Relaxed surfaces of La3Se4 (I-43d)

Miller indices refer to the conventional cell with roughly a = 9.1 Å. A slab's termination, or an adsorbate's site, needn't be the most stable one. Unless it was free, the lattice is the bulk crystal's, which may come from another functional.

A (100) slab with H added as an adsorbate (1 H, 12 La and 16 Se atoms), relaxed in RPBE with the first 18 atoms held:
29
Lattice="9.1925 0 0 0 9.1925 0 0 0 24.8325" pbc="T T F"
La 3.371 0.479 6.872
Se 6.23 1.113 7.122
Se 2.608 3.214 7.09
Se 0.742 8.628 7.945
La 8.984 2.333 8.03
Se 8.545 5.258 8.299
La 2.263 5.783 8.871
La 6.994 7.848 8.87
Se 3.973 8.429 9.46
Se 5.24 5.271 9.691
La 4.613 2.291 9.92
Se 1.606 2.969 10.545
Se 7.531 1.574 10.57
La 1.258 9.155 11.094
La 7.934 4.558 11.238
Se 1.662 6.17 11.763
Se 7.586 7.565 11.787
La 4.579 6.887 12.412
Se 3.949 0.672 12.654
Se 5.222 3.87 12.785
La 2.213 3.196 13.472
La 6.831 1.22 13.719
Se 0.62 0.635 14.066
Se 8.516 4.03 14.285
La 0.195 6.92 14.31
Se 2.977 5.617 15.207
Se 6.524 7.585 15.164
La 5.792 4.742 15.503
H 6.01 2.427 15.553

A (100) slab with N added as an adsorbate (12 La, 1 N and 16 Se atoms), relaxed in RPBE with the first 18 atoms held:
29
Lattice="9.1925 0 0 0 9.1925 0 0 0 24.8325" pbc="T T F"
La 3.371 0.479 6.872
Se 6.23 1.113 7.122
Se 2.608 3.214 7.09
Se 0.742 8.628 7.945
La 8.984 2.333 8.03
Se 8.545 5.258 8.299
La 2.263 5.783 8.871
La 6.994 7.848 8.87
Se 3.973 8.429 9.46
Se 5.24 5.271 9.691
La 4.613 2.291 9.92
Se 1.606 2.969 10.545
Se 7.531 1.574 10.57
La 1.258 9.155 11.094
La 7.934 4.558 11.238
Se 1.662 6.17 11.763
Se 7.586 7.565 11.787
La 4.579 6.887 12.412
Se 4.012 0.635 12.505
Se 5.304 3.984 12.652
Se 0.639 0.526 14.051
La 6.506 1.347 14.149
La 2.901 2.746 14.35
Se 8.445 3.98 14.42
La 0.158 6.848 14.374
Se 2.975 5.731 15.168
Se 6.5 7.589 15.174
N 4.942 2.547 15.37
La 5.723 4.652 15.671

A (100) slab with N added as an adsorbate (12 La, 1 N and 16 Se atoms), relaxed in RPBE with the first 18 atoms held:
29
Lattice="9.1925 0 0 0 9.1925 0 0 0 24.8325" pbc="T T F"
La 3.371 0.479 6.872
Se 6.23 1.113 7.122
Se 2.608 3.214 7.09
Se 0.742 8.628 7.945
La 8.984 2.333 8.03
Se 8.545 5.258 8.299
La 2.263 5.783 8.871
La 6.994 7.848 8.87
Se 3.973 8.429 9.46
Se 5.24 5.271 9.691
La 4.613 2.291 9.92
Se 1.606 2.969 10.545
Se 7.531 1.574 10.57
La 1.258 9.155 11.094
La 7.934 4.558 11.238
Se 1.662 6.17 11.763
Se 7.586 7.565 11.787
La 4.579 6.887 12.412
Se 3.898 0.69 12.53
Se 5.214 3.932 12.73
La 2.273 3.193 13.592
Se 0.646 0.611 14.001
Se 8.574 4.058 14.134
La 6.624 1.344 14.202
La 0.101 6.938 14.403
Se 6.48 7.51 15.127
Se 2.838 5.675 15.167
N 5.807 2.491 15.774
La 5.657 4.555 15.793

A (100) slab (12 La and 16 Se atoms), relaxed in RPBE with the first 18 atoms held:
28
Lattice="9.1925 0 0 0 9.1925 0 0 0 24.8325" pbc="T T F"
La 3.371 0.479 6.872
Se 6.23 1.113 7.122
Se 2.608 3.214 7.09
Se 0.742 8.628 7.945
La 8.984 2.333 8.03
Se 8.545 5.258 8.299
La 2.263 5.783 8.871
La 6.994 7.848 8.87
Se 3.973 8.429 9.46
Se 5.24 5.271 9.691
La 4.613 2.291 9.92
Se 1.606 2.969 10.545
Se 7.531 1.574 10.57
La 1.258 9.155 11.094
La 7.934 4.558 11.238
Se 1.662 6.17 11.763
Se 7.586 7.565 11.787
La 4.579 6.887 12.412
Se 3.944 0.67 12.637
Se 5.205 3.82 12.867
La 6.918 1.177 13.461
La 2.188 3.254 13.467
Se 0.644 0.665 14.031
La 0.195 6.931 14.298
Se 8.444 4.035 14.397
Se 2.948 5.721 15.211
Se 6.569 7.817 15.235
La 5.805 5.076 15.449
